Relaxed point defects in InMg5Sb4 (P-3m1)

Each is one defect in a periodic cell, named by the atoms that it adds and removes. Nearby atoms may have rearranged, and its site needn't be the most stable one. Unless it was free, the lattice is the bulk crystal's, which may come from another functional.

One interstitial H atom (HIn3Mg15Sb12), relaxed in r2SCAN with the lattice free:
31
Lattice="-6.9152 -4.0104 0.0014 6.8997 -3.9835 -0.0029 -0.0037 0.0021 14.9107" pbc="T T T"
H -1.104 -4.702 0.778
Sb -2.237 -1.372 1.833
Sb 2.36 -1.376 1.831
Sb 0.137 -5.419 1.938
Mg -4.431 -2.781 2.834
Mg 0.06 -2.685 2.846
Mg 4.646 -2.709 2.844
Mg -2.283 -1.346 4.77
Mg 2.315 -1.349 4.769
Mg -0.033 -5.321 4.855
Sb -4.603 -2.682 5.743
Sb 0.011 -2.662 5.784
Sb 4.601 -2.678 5.783
Mg -2.312 -4.005 7.44
Mg 2.304 -3.988 7.43
Mg -0.004 -0.017 7.431
Sb -0.011 -5.333 9.089
Sb -2.306 -1.336 9.067
Sb 2.295 -1.334 9.065
Mg -4.598 -2.685 10.038
Mg -0.007 -2.663 10.074
Mg 4.594 -2.661 10.072
Mg -0.076 -5.296 12.026
Mg 4.581 -5.303 11.998
Mg 2.274 -1.331 12
Sb 2.238 -6.632 12.952
Sb -0.022 -2.655 12.998
Sb 4.579 -2.653 12.997
In -2.57 -3.856 14.647
In 2.345 -3.964 14.871
In -0.004 -0.065 14.873
